Relaxed point defects in Bi3ScS6 (R-3)

Each is one defect in a periodic cell, named by the atoms that it adds and removes. Nearby atoms may have rearranged, and its site needn't be the most stable one. Unless it was free, the lattice is the bulk crystal's, which may come from another functional.

Ce in place of one Sc atom (Bi18CeS36Sc5, charge -1, atomic moments summing to 1.6 μB), relaxed in HSE06:
60
Lattice="5.8703 -10.1676 0 -5.8703 -10.1676 0 0 0 -13.0884" pbc="T T T"
S -1.368 -15.243 -12.276
S 2.155 -13.908 -12.284
S -0.751 -11.52 -12.288
S -4.574 -8.569 -11.567
S 3.838 -9.836 -11.532
S 0.724 -1.905 -11.504
Bi 0.907 -9.473 -11.329
Bi -2.795 -6.229 -11.328
Bi 1.882 -4.63 -11.343
Sc 0.017 -13.557 -10.913
Bi 3.932 -12.325 -10.558
Bi -0.896 -17.579 -10.547
Bi -3.022 -10.736 -10.54
S -1.291 -8.37 -10.275
S 2.022 -7.081 -10.338
S -0.74 -4.856 -10.328
S 0.803 -15.58 -9.583
S -2.155 -13.25 -9.608
S 1.338 -11.836 -9.594
Sc 0.008 -6.764 -8.752
S -1.026 -18.163 -7.969
S 4.431 -12.094 -7.955
S -3.48 -10.418 -7.964
S 0.732 -8.687 -7.191
S -2.004 -6.412 -7.18
S 1.302 -5.165 -7.234
Bi 0.895 -16.255 -6.957
Bi -2.771 -13.035 -7.009
Bi 1.832 -11.472 -6.948
Ce 0.001 0.001 -6.545
Bi -1.83 -8.862 -6.14
Bi 2.774 -7.3 -6.079
Bi -0.892 -4.079 -6.132
S -1.3 -15.169 -5.854
S 2.007 -13.922 -5.909
S -0.73 -11.647 -5.896
S 3.482 -9.917 -5.124
S -4.429 -8.241 -5.134
S 1.027 -2.171 -5.12
Sc -0.006 -13.571 -4.336
S -1.336 -8.499 -3.494
S 2.158 -7.086 -3.48
S -0.801 -4.755 -3.506
S 0.741 -15.479 -2.76
S -2.02 -13.255 -2.751
S 1.293 -11.965 -2.813
Bi 3.024 -9.599 -2.548
Bi -3.932 -8.01 -2.531
Bi 0.898 -2.756 -2.542
Sc -0.015 -6.778 -2.176
Bi 2.797 -14.107 -1.76
Bi -0.905 -10.863 -1.76
Bi -1.88 -15.705 -1.745
S -0.722 -18.43 -1.583
S -3.836 -10.499 -1.557
S 4.576 -11.767 -1.521
S 0.753 -8.815 -0.801
S -2.153 -6.428 -0.805
S 1.37 -5.091 -0.812
Sc -5.869 -10.168 0

Ce in place of one Sc atom (Bi18CeS36Sc5, charge -2, atomic moments summing to 1 μB), relaxed in HSE06:
60
Lattice="5.8703 -10.1676 0 -5.8703 -10.1676 0 0 0 -13.0884" pbc="T T T"
S -1.403 -15.218 -12.274
S 2.11 -13.926 -12.304
S -0.738 -11.519 -12.294
S 3.787 -9.838 -11.605
S -4.606 -8.589 -11.523
S 0.703 -1.904 -11.5
Bi 0.859 -9.464 -11.309
Bi -2.821 -6.22 -11.319
Bi 1.885 -4.631 -11.331
Sc 0 -13.558 -10.897
Bi 3.887 -12.307 -10.609
Bi -0.934 -17.599 -10.518
Bi -3.049 -10.756 -10.514
S 1.979 -7.067 -10.316
S -0.788 -4.841 -10.299
S -1.325 -8.349 -10.223
S 0.785 -15.618 -9.618
S -2.167 -13.265 -9.597
S 1.321 -11.82 -9.581
Sc -0.014 -6.715 -8.701
S -1.155 -18.284 -8.021
S 4.433 -12.046 -8.034
S -3.519 -10.48 -7.969
S 0.681 -8.669 -7.175
S 1.264 -5.155 -7.177
Bi 1.231 -16.569 -7.085
S -1.958 -6.35 -6.988
Bi -2.747 -13.185 -6.917
Bi 1.887 -11.397 -6.925
Ce -0.004 -0.012 -6.536
Bi -1.886 -8.939 -6.163
Bi 2.749 -7.156 -6.175
S 1.951 -13.997 -6.102
Bi -1.243 -3.736 -5.997
S -1.261 -15.184 -5.905
S -0.678 -11.671 -5.915
S 3.51 -9.852 -5.119
S -4.437 -8.287 -5.065
S 1.182 -2.056 -5.06
Sc 0.014 -13.618 -4.382
S -1.318 -8.513 -3.512
S 2.17 -7.066 -3.495
S -0.78 -4.713 -3.47
S 1.33 -11.986 -2.865
S 0.791 -15.493 -2.79
S -1.976 -13.269 -2.766
Bi 3.049 -9.577 -2.572
Bi 0.938 -2.741 -2.565
Bi -3.884 -8.027 -2.49
Sc 0.003 -6.775 -2.195
Bi -1.881 -15.707 -1.756
Bi 2.827 -14.115 -1.772
Bi -0.858 -10.87 -1.779
S -0.698 -18.43 -1.593
S 4.609 -11.744 -1.566
S -3.782 -10.493 -1.486
S 0.739 -8.814 -0.796
S -2.11 -6.415 -0.788
S 1.407 -5.121 -0.812
Sc -5.868 -10.166 -0.001
